Relaxed point defects in PbCa4O5 (C2/m)

Each is one defect in a periodic cell, named by the atoms that it adds and removes. Nearby atoms may have rearranged, and its site needn't be the most stable one. Unless it was free, the lattice is the bulk crystal's, which may come from another functional.

O in place of one Pb atom (Ca32O41Pb7, charge -2), loosely relaxed in r2SCAN:
80
Lattice="4.1912 -6.8843 -7.3886 -4.1912 -6.8843 7.3886 -11.4763 0 0.028" pbc="T T T"
O -3.263 -6.907 -6.551
Ca 1.132 -6.962 -5.925
O -0.499 -8.62 -5.07
O -6.131 -6.924 -4.961
O -0.552 -5.144 -5.041
Ca -7.786 -8.565 -4.497
Ca -7.788 -5.258 -4.528
Ca -2.089 -6.898 -4.412
O -3.598 -8.634 -3.654
O 2.11 -6.907 -3.724
O -3.621 -5.17 -3.664
Ca -5.151 -10.344 -2.955
Ca 0.572 -8.635 -2.983
Ca 0.575 -5.159 -2.971
Ca -5.188 -3.463 -2.96
Ca -5.157 -6.906 -2.944
O -1.015 -10.354 -2.313
O -6.776 -8.617 -2.298
O -1.035 -6.898 -2.311
O -6.786 -5.187 -2.323
O -1.052 -3.438 -2.299
Ca -8.256 -10.341 -1.53
Ca -2.543 -8.64 -1.46
Ca -8.318 -6.904 -1.511
Ca -2.555 -5.163 -1.484
Ca -8.321 -3.468 -1.525
Ca -2.497 -1.686 -1.456
Ca -2.446 -12.131 -1.425
O -9.678 -11.961 -0.827
O -4.035 -10.321 -0.817
O -9.768 -8.692 -0.81
O -3.979 -6.893 -0.807
O -9.718 -5.204 -0.838
O -4.035 -3.469 -0.833
O -9.707 -1.788 -0.807
Pb -11.318 -10.471 -0.053
Pb -5.69 -12.05 0.032
Pb -5.762 -8.607 -0.007
Pb -0.053 -6.884 0.019
Pb -5.746 -5.17 -0.007
Pb -11.467 -3.282 0.024
Pb -5.749 -1.738 0.014
O -1.057 -12.86 0.566
O -7.521 -6.907 0.809
O -1.729 -5.217 0.836
O -7.441 -3.457 0.844
O -1.764 -1.906 0.833
O -2.044 -11.82 0.949
O -7.441 -10.333 0.85
O -1.763 -8.538 0.859
Ca -8.942 -12.127 1.491
Ca -8.92 -8.628 1.518
Ca -3.197 -6.871 1.527
Ca -8.925 -5.164 1.492
Ca -3.175 -3.5 1.532
Ca -8.956 -1.691 1.485
Ca -3.26 -10.187 1.6
O -10.412 -10.36 2.31
O -4.734 -8.583 2.343
O -10.44 -6.896 2.342
O -4.716 -5.173 2.321
O -10.416 -3.445 2.337
Ca -6.323 -10.328 2.996
Ca -12.054 -8.635 2.975
Ca -6.322 -6.89 2.971
Ca -12.035 -5.161 2.99
Ca -6.298 -3.464 2.984
O -2.121 -10.303 3.701
O -7.872 -8.625 3.697
O -13.575 -6.889 3.744
O -7.844 -5.169 3.7
O -13.561 -3.458 3.717
Ca -9.374 -6.892 4.446
Ca -3.673 -8.546 4.522
Ca -3.655 -5.237 4.478
O -5.282 -6.903 4.966
O -10.972 -8.618 5.079
O -10.951 -5.181 5.076
Ca -12.563 -6.894 5.941
O -8.166 -6.891 6.585

O in place of one Pb atom (Ca32O41Pb7, charge -4), relaxed in r2SCAN:
80
Lattice="4.1912 -6.8843 -7.3886 -4.1912 -6.8843 7.3886 -11.4763 0 0.028" pbc="T T T"
O -3.268 -6.937 -6.576
Ca 0.972 -6.973 -5.872
O -0.532 -8.66 -5.03
O -0.678 -5.185 -4.977
O -6.12 -7.049 -4.917
Ca -7.854 -5.316 -4.794
Ca -7.793 -8.576 -4.485
Ca -2.157 -6.898 -4.4
O -3.582 -8.649 -3.653
O 2.086 -6.932 -3.732
O -3.617 -5.18 -3.584
Ca -5.113 -10.353 -2.973
Ca -5.145 -6.888 -2.951
Ca 0.565 -5.174 -2.997
Ca -5.193 -3.491 -3.01
Ca 0.592 -8.66 -2.937
O -1.062 -10.402 -2.309
O -6.696 -8.589 -2.313
O -1.029 -6.923 -2.299
O -6.74 -5.165 -2.286
O -1.051 -3.448 -2.293
Ca -8.187 -10.26 -1.574
Ca -8.262 -6.854 -1.575
Ca -8.319 -3.499 -1.565
Ca -2.544 -5.175 -1.467
Ca -2.524 -1.705 -1.458
Ca -2.55 -8.653 -1.442
Ca -2.387 -12.169 -1.238
O -9.344 -11.97 -1.119
O -9.571 -8.54 -0.885
O -4.074 -10.302 -0.836
O -3.965 -6.895 -0.793
O -9.752 -5.212 -0.841
O -4.016 -3.468 -0.816
O -9.686 -1.818 -0.818
Pb -5.742 -12.053 0.026
Pb -11.45 -10.3 0.019
Pb -5.738 -8.596 0.004
Pb -11.461 -6.91 0.018
Pb -5.74 -5.173 0.008
Pb 0.003 -3.249 -0.007
Pb -5.746 -1.76 -0.01
O -11.318 -12.33 0.464
O -7.416 -10.327 0.816
O -7.477 -6.869 0.819
O -7.448 -3.49 0.82
O -1.783 -1.817 0.83
O -1.867 -8.576 0.92
O -1.716 -5.207 0.853
O -2.295 -11.992 0.991
Ca -9.189 -12.208 1.211
Ca -8.899 -8.632 1.471
Ca -8.922 -5.174 1.493
Ca -8.938 -1.719 1.481
Ca -3.306 -10.249 1.598
Ca -3.198 -6.872 1.56
Ca -3.163 -3.494 1.554
O -10.412 -10.255 2.332
O -10.433 -6.894 2.317
O -10.418 -3.467 2.318
O -4.781 -8.578 2.372
O -4.689 -5.177 2.358
Ca -6.371 -10.363 2.991
Ca -12.058 -8.651 2.963
Ca -6.307 -6.881 3.003
Ca -12.033 -5.169 3.011
Ca -6.282 -3.495 3.01
O -7.85 -5.184 3.639
O -2.148 -10.303 3.715
O -7.857 -8.631 3.679
O -13.569 -6.922 3.719
O -13.533 -3.414 3.666
Ca -9.333 -6.899 4.418
Ca -3.67 -8.564 4.51
Ca -3.63 -5.263 4.633
O -5.295 -6.943 5.024
O -10.822 -5.183 5.033
O -10.95 -8.645 5.079
Ca -12.485 -6.942 5.874
O -8.228 -6.958 6.547

O in place of one Pb atom (Ca32O41Pb7, charge +1, atomic moments summing to 0.9 μB), loosely relaxed in r2SCAN:
80
Lattice="4.1912 -6.8843 -7.3886 -4.1912 -6.8843 7.3886 -11.4763 0 0.028" pbc="T T T"
O -3.364 -6.885 -6.611
O -6.725 -6.869 -5.978
Ca 1.156 -6.885 -5.976
O -0.467 -8.602 -5.101
O -0.469 -5.168 -5.099
O -6.014 -6.892 -4.68
Ca -7.818 -8.544 -4.506
Ca -7.819 -5.225 -4.502
Ca -2.095 -6.885 -4.447
O -3.608 -8.629 -3.655
O 2.115 -6.886 -3.738
O -3.609 -5.142 -3.653
Ca -5.18 -10.314 -2.962
Ca 0.567 -8.612 -3.003
Ca 0.566 -5.161 -3.001
Ca -5.181 -3.459 -2.961
Ca -5.07 -6.886 -2.765
O -1.029 -6.888 -2.351
O -6.817 -8.603 -2.288
O -6.82 -5.169 -2.287
O -0.975 -10.344 -2.18
O -0.974 -3.428 -2.178
Ca -2.528 -12.106 -1.512
Ca -8.318 -10.312 -1.544
Ca -2.536 -8.629 -1.495
Ca -8.317 -6.886 -1.518
Ca -2.537 -5.145 -1.495
Ca -8.317 -3.459 -1.544
Ca -2.528 -1.666 -1.511
O -4.072 -10.323 -0.854
O -4.07 -3.444 -0.853
O -9.848 -11.871 -0.812
O -9.904 -8.721 -0.759
O -9.906 -5.048 -0.757
O -9.848 -1.9 -0.809
O -3.887 -6.887 -0.741
Pb -5.742 -12.059 -0.011
Pb -0.01 -10.499 -0.036
Pb -5.767 -8.632 0.018
Pb 0 -6.89 -0.029
Pb -5.772 -5.141 0.022
Pb -0.01 -3.272 -0.034
Pb -5.738 -1.713 -0.014
O -1.674 -11.864 0.714
O -1.582 -8.724 0.743
O -1.583 -5.047 0.744
O -1.673 -1.911 0.717
O -7.447 -10.335 0.841
O -7.575 -6.885 0.758
O -7.448 -3.441 0.843
Ca -8.99 -12.107 1.449
Ca -3.181 -10.316 1.505
Ca -8.94 -8.617 1.498
Ca -3.158 -6.886 1.502
Ca -8.94 -5.156 1.499
Ca -3.183 -3.456 1.506
Ca -8.985 -1.666 1.451
O -10.514 -10.365 2.148
O -10.514 -3.404 2.146
O -4.67 -8.603 2.293
O -10.449 -6.885 2.333
O -4.672 -5.168 2.295
Ca -6.326 -6.886 2.935
Ca -6.318 -10.339 2.951
Ca -12.051 -8.619 2.974
Ca -12.051 -5.153 2.976
Ca -6.317 -3.432 2.952
O -2.086 -3.42 3.649
O -2.088 -10.351 3.65
O -7.866 -8.638 3.668
O -2.109 -6.885 3.677
O -7.868 -5.135 3.67
Ca -9.406 -6.887 4.426
Ca -3.684 -8.546 4.45
Ca -3.685 -5.226 4.452
O -5.307 -6.887 4.947
O -11.019 -8.608 5.076
O -11.019 -5.165 5.076
Ca -12.636 -6.884 5.933
O -8.162 -6.887 6.59

O in place of one Pb atom (Ca32O41Pb7, charge -1, atomic moments summing to 0.9 μB), loosely relaxed in r2SCAN:
80
Lattice="4.1912 -6.8843 -7.3886 -4.1912 -6.8843 7.3886 -11.4763 0 0.028" pbc="T T T"
O -3.28 -6.916 -6.567
Ca 1.136 -6.962 -5.931
O -0.461 -8.615 -5.086
O -0.554 -5.142 -5.031
O -6.127 -6.923 -4.944
Ca -7.785 -8.55 -4.487
Ca -7.789 -5.253 -4.527
Ca -2.09 -6.899 -4.413
O -3.612 -8.642 -3.664
O 2.105 -6.906 -3.723
O -3.615 -5.161 -3.658
Ca -5.151 -10.347 -2.952
Ca 0.573 -8.644 -2.978
Ca 0.576 -5.167 -2.981
Ca -5.187 -3.461 -2.955
Ca -5.156 -6.9 -2.931
O -1.02 -10.356 -2.317
O -6.779 -8.615 -2.304
O -1.033 -6.902 -2.319
O -6.815 -5.184 -2.306
O -0.993 -3.44 -2.203
Ca -8.258 -10.343 -1.533
Ca -2.54 -8.639 -1.463
Ca -8.337 -6.896 -1.506
Ca -2.551 -5.174 -1.495
Ca -8.32 -3.462 -1.529
Ca -2.497 -1.678 -1.472
Ca -2.446 -12.135 -1.424
O -9.679 -11.965 -0.826
O -4.054 -10.316 -0.832
O -9.755 -8.696 -0.81
O -3.965 -6.883 -0.79
O -9.812 -5.129 -0.788
O -4.022 -3.467 -0.827
O -9.802 -1.844 -0.757
Pb -11.316 -10.485 -0.057
Pb -5.693 -12.053 0.034
Pb -5.76 -8.603 -0.005
Pb -0.05 -6.925 0.021
Pb -5.747 -5.162 -0.005
Pb -11.457 -3.298 0.019
Pb -5.745 -1.738 0.013
O -1.058 -12.861 0.564
O -7.537 -6.895 0.79
O -1.647 -5.166 0.79
O -7.45 -3.457 0.838
O -1.664 -1.958 0.786
O -7.419 -10.335 0.862
O -1.773 -8.536 0.866
O -2.053 -11.832 0.953
Ca -8.944 -12.127 1.495
Ca -8.917 -8.632 1.523
Ca -3.185 -6.861 1.522
Ca -8.926 -5.173 1.504
Ca -3.168 -3.495 1.528
Ca -8.947 -1.684 1.508
Ca -3.263 -10.189 1.596
O -10.469 -3.447 2.235
O -10.41 -10.36 2.314
O -10.439 -6.9 2.346
O -4.693 -5.166 2.308
O -4.732 -8.579 2.352
Ca -6.323 -10.332 2.993
Ca -12.05 -8.636 2.981
Ca -6.326 -6.885 2.961
Ca -12.038 -5.177 2.992
Ca -6.295 -3.461 2.978
O -2.124 -10.3 3.706
O -7.857 -8.632 3.706
O -13.578 -6.887 3.746
O -7.855 -5.16 3.689
O -13.555 -3.457 3.703
Ca -9.375 -6.893 4.448
Ca -3.671 -8.534 4.506
Ca -3.657 -5.23 4.477
O -5.286 -6.903 4.951
O -10.999 -8.614 5.103
O -10.955 -5.179 5.07
Ca -12.577 -6.891 5.945
O -8.154 -6.907 6.595

O in place of one Pb atom (Ca32O41Pb7, charge -3, atomic moments summing to 0.9 μB), loosely relaxed in r2SCAN:
80
Lattice="4.1912 -6.8843 -7.3886 -4.1912 -6.8843 7.3886 -11.4763 0 0.028" pbc="T T T"
O -3.294 -6.902 -6.56
Ca 1.034 -6.945 -5.892
O -0.508 -8.635 -5.048
O -0.598 -5.185 -5.024
O -6.128 -6.998 -4.923
Ca -7.811 -5.301 -4.671
Ca -7.786 -8.579 -4.479
Ca -2.133 -6.9 -4.409
O -3.592 -8.644 -3.655
O 2.104 -6.914 -3.733
O 2.067 -3.429 -3.681
O -3.611 -5.181 -3.611
Ca -5.13 -10.356 -2.954
Ca 0.595 -8.64 -2.962
Ca 0.573 -5.161 -2.988
Ca -5.184 -3.485 -2.994
Ca -5.144 -6.895 -2.938
O -1.04 -10.377 -2.301
O -6.72 -8.606 -2.309
O -1.026 -6.907 -2.307
O -6.762 -5.17 -2.319
O -1.051 -3.45 -2.3
Ca -8.224 -10.281 -1.556
Ca -2.552 -8.642 -1.462
Ca -8.273 -6.876 -1.546
Ca -2.549 -5.168 -1.472
Ca -8.319 -3.482 -1.544
Ca -2.513 -1.701 -1.461
Ca -2.396 -12.162 -1.312
O -9.504 -11.945 -0.958
O -9.641 -8.563 -0.87
O -4.03 -10.329 -0.825
O -3.968 -6.903 -0.789
O -9.746 -5.209 -0.835
O -4.026 -3.457 -0.82
O -9.693 -1.804 -0.816
Pb -5.761 -12.057 0.028
Pb -11.453 -10.33 -0.009
Pb -5.735 -8.614 0.006
Pb -11.467 -6.867 0.017
Pb -5.743 -5.175 0.011
Pb -11.467 -3.244 0.023
Pb -5.732 -1.75 -0.005
O -11.505 -12.517 0.265
O -7.441 -10.349 0.833
O -7.488 -6.889 0.816
O -1.722 -5.203 0.846
O -7.44 -3.481 0.836
O -1.774 -1.819 0.838
O -1.817 -8.577 0.889
O -2.063 -11.957 0.968
Ca -9.136 -12.18 1.318
Ca -8.903 -8.641 1.486
Ca -3.188 -6.88 1.549
Ca -8.919 -5.169 1.498
Ca -3.16 -3.484 1.549
Ca -8.94 -1.715 1.486
Ca -3.263 -10.265 1.581
O -10.433 -10.337 2.315
O -10.43 -6.905 2.321
O -4.695 -5.174 2.346
O -10.415 -3.461 2.329
O -4.75 -8.595 2.351
Ca -6.348 -10.356 2.983
Ca -12.059 -8.643 2.972
Ca -6.315 -6.892 2.977
Ca -12.032 -5.172 2.993
Ca -6.284 -3.479 3.002
O -7.863 -8.634 3.68
O -13.575 -6.904 3.741
O -7.851 -5.181 3.663
O -13.543 -3.441 3.693
Ca -9.351 -6.9 4.43
Ca -3.672 -8.572 4.503
Ca -3.653 -5.261 4.593
O -5.301 -6.944 4.979
O -10.96 -8.633 5.076
O -10.898 -5.185 5.055
Ca -12.525 -6.92 5.903
O -8.193 -6.928 6.564

Ca in place of one O atom (Ca33O39Pb8, charge +2), loosely relaxed in r2SCAN:
80
Lattice="4.1912 -6.8843 -7.3886 -4.1912 -6.8843 7.3886 -11.4763 0 0.028" pbc="T T T"
Ca -5.091 -6.887 -7.085
Ca 0.87 -6.886 -5.814
O -5.976 -6.888 -5.065
O -0.533 -8.605 -5.026
O -0.533 -5.168 -5.025
Ca -7.824 -8.609 -4.381
Ca -7.823 -5.165 -4.381
Ca -2.038 -6.887 -4.254
O -9.334 -6.886 -3.671
O -3.57 -8.626 -3.614
O -3.569 -5.147 -3.615
Ca 0.609 -8.615 -2.961
Ca 0.609 -5.158 -2.96
Ca -5.14 -6.886 -2.865
Ca -5.178 -10.372 -2.811
Ca -5.178 -3.399 -2.81
O -6.766 -8.584 -2.306
O -0.954 -6.887 -2.284
O -6.767 -5.186 -2.307
O -0.964 -10.35 -2.25
O -0.964 -3.423 -2.249
Ca -2.69 -12.002 -1.501
Ca -8.242 -10.314 -1.492
Ca -2.507 -8.597 -1.47
Ca -8.276 -6.887 -1.464
Ca -2.507 -5.176 -1.471
Ca -8.243 -3.459 -1.492
Ca -2.69 -1.772 -1.5
O -9.553 -12.088 -0.956
O -9.551 -1.681 -0.96
O -3.927 -10.226 -0.811
O -9.769 -8.657 -0.785
O -3.953 -6.886 -0.79
O -9.77 -5.115 -0.783
O -3.923 -3.548 -0.81
Pb -11.41 -10.348 -0.048
Pb -5.69 -8.633 0.04
Pb -11.431 -6.886 0.025
Pb -5.691 -5.139 0.039
Pb -11.411 -3.424 -0.047
Pb -5.868 -12.116 0.082
Pb -5.871 -1.658 0.082
O -1.836 -12.149 0.791
O -1.627 -8.688 0.769
O -1.623 -5.084 0.768
O -1.836 -1.624 0.793
O -7.464 -10.263 0.922
O -7.46 -6.886 0.858
O -7.467 -3.51 0.921
Ca -3.177 -10.348 1.475
Ca -3.127 -6.886 1.455
Ca -3.179 -3.425 1.474
Ca -8.884 -8.548 1.556
Ca -8.884 -5.224 1.556
Ca -8.861 -11.7 1.876
Ca -8.862 -2.072 1.879
O -4.645 -8.596 2.331
O -10.426 -6.886 2.35
O -4.645 -5.177 2.33
O -10.411 -10.28 2.432
O -10.412 -3.494 2.432
Ca -11.997 -8.672 2.888
Ca -11.997 -5.1 2.889
Ca -6.215 -10.287 3.023
Ca -6.265 -6.886 2.978
Ca -6.215 -3.485 3.023
O -2.101 -6.885 3.529
O -13.539 -10.354 3.686
O -7.804 -8.606 3.732
O -7.804 -5.166 3.732
O -13.54 -3.42 3.687
Ca -3.584 -8.613 4.408
Ca -9.321 -6.885 4.423
Ca -3.585 -5.16 4.409
O -10.923 -8.61 5.026
O -10.923 -5.16 5.027
O -5.327 -6.885 5.177
Ca -12.331 -6.886 5.348
O -8.334 -6.885 6.638
Pb -4.729 -6.887 7.379

Ca in place of one O atom (Ca33O39Pb8, charge +4), loosely relaxed in r2SCAN:
80
Lattice="4.1912 -6.8843 -7.3886 -4.1912 -6.8843 7.3886 -11.4763 0 0.028" pbc="T T T"
Ca -4.886 -6.888 -7.114
Ca 0.941 -6.884 -5.823
O -0.514 -8.606 -5.068
O -5.79 -6.888 -5.139
O -0.514 -5.164 -5.068
Ca -7.823 -8.628 -4.375
Ca -7.823 -5.142 -4.375
Ca -2.004 -6.886 -4.257
O -9.345 -10.301 -3.689
O -9.325 -6.885 -3.687
O -9.345 -3.469 -3.691
O -3.554 -8.663 -3.625
O -3.555 -5.108 -3.628
Ca 0.612 -8.612 -2.955
Ca 0.612 -5.156 -2.956
Ca -5.128 -6.884 -2.887
Ca -5.199 -10.383 -2.842
Ca -5.198 -3.386 -2.843
O -6.762 -8.59 -2.313
O -0.985 -6.884 -2.287
O -6.762 -5.179 -2.312
O -1.013 -10.346 -2.228
O -1.012 -3.423 -2.228
Ca -2.636 -12.052 -1.506
Ca -8.257 -10.31 -1.493
Ca -2.525 -8.613 -1.475
Ca -8.277 -6.885 -1.502
Ca -2.523 -5.159 -1.477
Ca -8.257 -3.459 -1.493
Ca -2.636 -1.718 -1.506
O -9.474 -12.141 -0.96
O -9.475 -1.627 -0.97
O -9.78 -8.603 -0.777
O -3.873 -6.884 -0.842
O -9.78 -5.165 -0.777
O -4.254 -10.588 -0.651
O -4.257 -3.179 -0.648
Pb 0.02 -10.343 -0.067
Pb 0.021 -3.423 -0.067
Pb -5.79 -12.11 0.03
Pb -11.403 -6.884 -0.02
Pb -5.791 -1.656 0.031
Pb -5.757 -8.572 0.073
Pb -5.755 -5.196 0.072
O -1.658 -8.778 0.725
O -1.657 -4.989 0.725
O -1.766 -12.136 0.779
O -1.766 -1.632 0.78
O -7.38 -10.224 0.864
O -7.425 -6.884 0.859
O -7.38 -3.543 0.863
Ca -3.129 -6.884 1.435
Ca -3.177 -10.363 1.535
Ca -8.882 -8.528 1.548
Ca -8.882 -5.24 1.548
Ca -3.176 -3.405 1.535
Ca -8.856 -11.632 1.85
Ca -8.856 -2.138 1.857
O -4.641 -8.591 2.334
O -4.64 -5.178 2.335
O -10.401 -10.264 2.418
O -10.424 -6.884 2.352
O -10.402 -3.506 2.419
Ca -11.995 -8.681 2.847
Ca -11.995 -5.088 2.846
Ca -6.2 -10.269 3.024
Ca -6.233 -6.884 2.997
Ca -6.199 -3.501 3.025
O -2.074 -6.883 3.485
O -7.783 -8.603 3.728
O -7.783 -5.165 3.727
Ca -3.567 -8.601 4.418
Ca -9.292 -6.884 4.405
Ca -3.567 -5.166 4.421
O -10.868 -8.624 5.075
O -10.869 -5.144 5.074
O -5.276 -6.884 5.202
Ca -12.292 -6.884 5.257
O -8.306 -6.884 6.631
Pb -4.603 -6.884 7.388

Ca in place of one O atom (Ca33O39Pb8, charge +3, atomic moments summing to 0.5 μB), loosely relaxed in r2SCAN:
80
Lattice="4.1912 -6.8843 -7.3886 -4.1912 -6.8843 7.3886 -11.4763 0 0.028" pbc="T T T"
Ca -5.061 -6.888 -7.094
Ca 0.908 -6.884 -5.808
O -0.52 -8.61 -5.054
O -5.934 -6.888 -5.077
O -0.52 -5.16 -5.055
Ca -7.811 -8.606 -4.382
Ca -7.81 -5.164 -4.383
Ca -2.028 -6.884 -4.252
O -9.334 -6.884 -3.677
O -9.339 -3.471 -3.697
O -3.56 -8.647 -3.613
O -3.56 -5.123 -3.617
Ca 0.605 -8.614 -2.957
Ca 0.606 -5.154 -2.957
Ca -5.128 -6.884 -2.875
Ca -5.182 -10.366 -2.847
Ca -5.181 -3.403 -2.848
O -6.756 -8.581 -2.308
O -0.979 -6.884 -2.275
O -6.756 -5.187 -2.309
O -0.988 -10.347 -2.242
O -0.987 -3.421 -2.241
Ca -2.652 -12.023 -1.523
Ca -8.238 -10.304 -1.5
Ca -2.541 -8.629 -1.459
Ca -8.278 -6.885 -1.487
Ca -2.541 -5.14 -1.46
Ca -8.239 -3.465 -1.501
Ca -2.652 -1.746 -1.522
O -9.506 -12.1 -0.965
O -9.507 -1.668 -0.973
O -9.77 -8.632 -0.785
O -3.91 -6.883 -0.811
O -9.772 -5.137 -0.784
O -4.078 -10.388 -0.741
O -4.077 -3.382 -0.741
Pb -5.771 -12.08 0.036
Pb -11.422 -10.346 -0.04
Pb -11.424 -6.884 -0.001
Pb -11.421 -3.421 -0.041
Pb -5.773 -1.69 0.037
Pb -5.726 -8.583 0.055
Pb -5.726 -5.186 0.055
O -1.81 -12.14 0.785
O -1.636 -8.733 0.752
O -1.633 -5.035 0.751
O -1.81 -1.629 0.786
O -7.399 -10.248 0.881
O -7.449 -6.884 0.855
O -7.401 -3.519 0.879
Ca -3.116 -6.884 1.449
Ca -3.164 -10.351 1.514
Ca -8.88 -8.543 1.543
Ca -8.88 -5.225 1.543
Ca -3.164 -3.418 1.515
Ca -8.833 -11.681 1.85
Ca -8.834 -2.089 1.857
O -4.632 -8.59 2.333
O -10.415 -6.884 2.349
O -4.631 -5.18 2.333
O -10.398 -10.276 2.411
O -10.398 -3.495 2.413
Ca -11.988 -8.669 2.877
Ca -11.988 -5.1 2.877
Ca -6.199 -10.276 3.018
Ca -6.244 -6.884 2.984
Ca -6.198 -3.493 3.019
O -2.073 -6.884 3.516
O -7.787 -8.608 3.717
O -7.787 -5.16 3.717
O -13.531 -3.414 3.693
Ca -3.566 -8.604 4.415
Ca -9.291 -6.884 4.401
Ca -3.566 -5.164 4.418
O -10.879 -8.622 5.046
O -10.879 -5.146 5.047
O -5.299 -6.883 5.18
Ca -12.299 -6.884 5.328
O -8.286 -6.883 6.617
Pb -4.696 -6.884 7.387

Ca in place of one O atom (Ca33O39Pb8, charge +1, atomic moments summing to 0.6 μB), relaxed in r2SCAN:
80
Lattice="4.1912 -6.8843 -7.3886 -4.1912 -6.8843 7.3886 -11.4763 0 0.028" pbc="T T T"
Ca -4.969 -6.886 -7.066
Ca 0.854 -6.886 -5.868
O -5.96 -6.888 -5.085
O -0.532 -8.609 -5.03
O -0.532 -5.164 -5.03
Ca -7.833 -8.613 -4.378
Ca -7.833 -5.16 -4.379
Ca -2.044 -6.886 -4.303
O -9.323 -6.886 -3.671
O -3.569 -8.627 -3.616
O -3.569 -5.146 -3.617
Ca 0.62 -8.608 -2.985
Ca 0.62 -5.165 -2.985
Ca -5.133 -6.886 -2.859
Ca -5.175 -10.389 -2.762
Ca -5.174 -3.384 -2.761
O -0.933 -10.349 -2.264
O -6.778 -8.586 -2.307
O -0.932 -6.887 -2.323
O -6.778 -5.186 -2.307
O -0.931 -3.424 -2.264
Ca -2.683 -12.021 -1.49
Ca -8.255 -10.33 -1.484
Ca -2.474 -8.582 -1.493
Ca -2.474 -5.192 -1.492
Ca -8.255 -3.444 -1.484
Ca -2.681 -1.753 -1.49
Ca -8.267 -6.887 -1.44
O -9.586 -12.109 -0.954
O -9.585 -1.664 -0.956
O -3.816 -10.199 -0.845
O -9.775 -8.662 -0.797
O -3.915 -6.886 -0.811
O -9.775 -5.11 -0.795
O -3.81 -3.574 -0.846
Pb -11.413 -10.343 -0.06
Pb -11.413 -3.428 -0.061
Pb -5.688 -8.658 0.031
Pb -11.431 -6.886 0.02
Pb -5.688 -5.11 0.031
Pb -5.971 -12.057 0.128
Pb -5.97 -1.72 0.125
O -1.816 -12.146 0.797
O -1.613 -8.673 0.769
O -1.611 -5.101 0.769
O -1.816 -1.626 0.798
O -7.5 -6.886 0.879
O -7.518 -10.215 0.966
O -7.521 -3.556 0.967
Ca -3.186 -10.348 1.441
Ca -3.135 -6.885 1.441
Ca -3.186 -3.423 1.441
Ca -8.906 -8.534 1.583
Ca -8.906 -5.238 1.584
Ca -8.876 -11.687 1.9
Ca -8.877 -2.085 1.901
O -4.651 -8.601 2.323
O -4.652 -5.174 2.323
O -10.448 -6.886 2.362
O -10.421 -10.278 2.454
O -10.421 -3.495 2.455
Ca -11.999 -8.676 2.885
Ca -12 -5.096 2.886
Ca -6.222 -10.284 3.03
Ca -6.277 -6.887 2.964
Ca -6.222 -3.489 3.03
O -2.107 -6.885 3.526
O -13.538 -10.351 3.681
O -7.808 -8.597 3.748
O -7.808 -5.176 3.748
O -13.538 -3.422 3.682
Ca -3.587 -8.611 4.396
Ca -3.587 -5.161 4.397
Ca -9.333 -6.886 4.472
O -10.948 -8.609 5.013
O -10.949 -5.165 5.015
O -5.297 -6.885 5.165
Ca -12.334 -6.887 5.343
O -8.323 -6.888 6.636
Pb -4.676 -6.886 7.375

Pb in place of one O atom (Ca32O39Pb9, charge +2), loosely relaxed in r2SCAN:
80
Lattice="4.1912 -6.8843 -7.3886 -4.1912 -6.8843 7.3886 -11.4763 0 0.028" pbc="T T T"
O -3.978 -6.885 -6.241
Ca 0.946 -6.884 -5.845
Pb -5.993 -6.888 -5.261
O -0.516 -8.638 -5.089
O -0.517 -5.133 -5.091
Ca -7.989 -8.795 -4.391
Ca -2.209 -6.886 -4.418
Ca -7.987 -4.974 -4.39
O 2.104 -6.885 -3.757
O -3.619 -8.669 -3.649
O -3.619 -5.102 -3.647
Ca -5.217 -10.315 -2.979
Ca 0.508 -8.597 -2.972
Ca 0.509 -5.173 -2.972
Ca -5.216 -3.455 -2.978
Ca -5.048 -6.883 -2.601
O -6.81 -8.581 -2.372
O -1.034 -6.886 -2.351
O -6.811 -5.19 -2.371
O -1.047 -10.364 -2.295
O -1.049 -3.412 -2.291
Ca -8.323 -6.885 -1.575
Ca -2.641 -12.022 -1.531
Ca -8.278 -10.27 -1.548
Ca -2.51 -8.635 -1.475
Ca -2.511 -5.137 -1.478
Ca -8.28 -3.501 -1.548
Ca -2.642 -1.751 -1.531
O -9.7 -11.916 -0.859
O -9.698 -1.853 -0.859
O -9.772 -8.6 -0.812
O -3.745 -6.885 -0.816
O -9.774 -5.169 -0.81
O -4.172 -10.477 -0.747
O -4.173 -3.293 -0.744
Pb -5.685 -12.067 -0.066
Pb -5.685 -1.701 -0.065
Pb -11.405 -10.34 0.005
Pb -0.045 -6.885 -0.022
Pb -11.406 -3.427 0.006
Pb -5.752 -8.543 0.079
Pb -5.754 -5.226 0.082
O -1.8 -12.127 0.73
O -1.803 -1.642 0.729
O -7.288 -10.08 0.766
O -1.732 -8.638 0.839
O -1.731 -5.131 0.836
O -7.29 -3.69 0.767
O -7.427 -6.885 0.864
Ca -8.709 -11.566 1.419
Ca -8.71 -2.202 1.414
Ca -3.197 -10.317 1.496
Ca -8.923 -8.494 1.525
Ca -3.142 -6.885 1.485
Ca -8.923 -5.276 1.525
Ca -3.197 -3.45 1.496
O -10.394 -10.149 2.318
O -4.709 -8.585 2.322
O -10.444 -6.885 2.326
O -4.709 -5.186 2.321
O -10.394 -3.621 2.316
Ca -6.232 -10.285 3.014
Ca -12.027 -8.554 2.985
Ca -6.302 -6.885 2.984
Ca -12.027 -5.215 2.985
Ca -6.233 -3.485 3.013
O -2.134 -10.303 3.666
O -7.821 -8.586 3.705
O -7.822 -5.185 3.706
O -2.133 -3.468 3.665
O -13.583 -6.885 3.756
Ca -3.583 -8.634 4.426
Ca -9.412 -6.886 4.423
Ca -3.583 -5.138 4.426
O -10.955 -8.622 5.122
O -10.955 -5.148 5.122
O -5.242 -6.888 5.208
Ca -12.592 -6.886 6.001
O -8.268 -6.886 6.546
Pb -4.516 -6.885 7.27
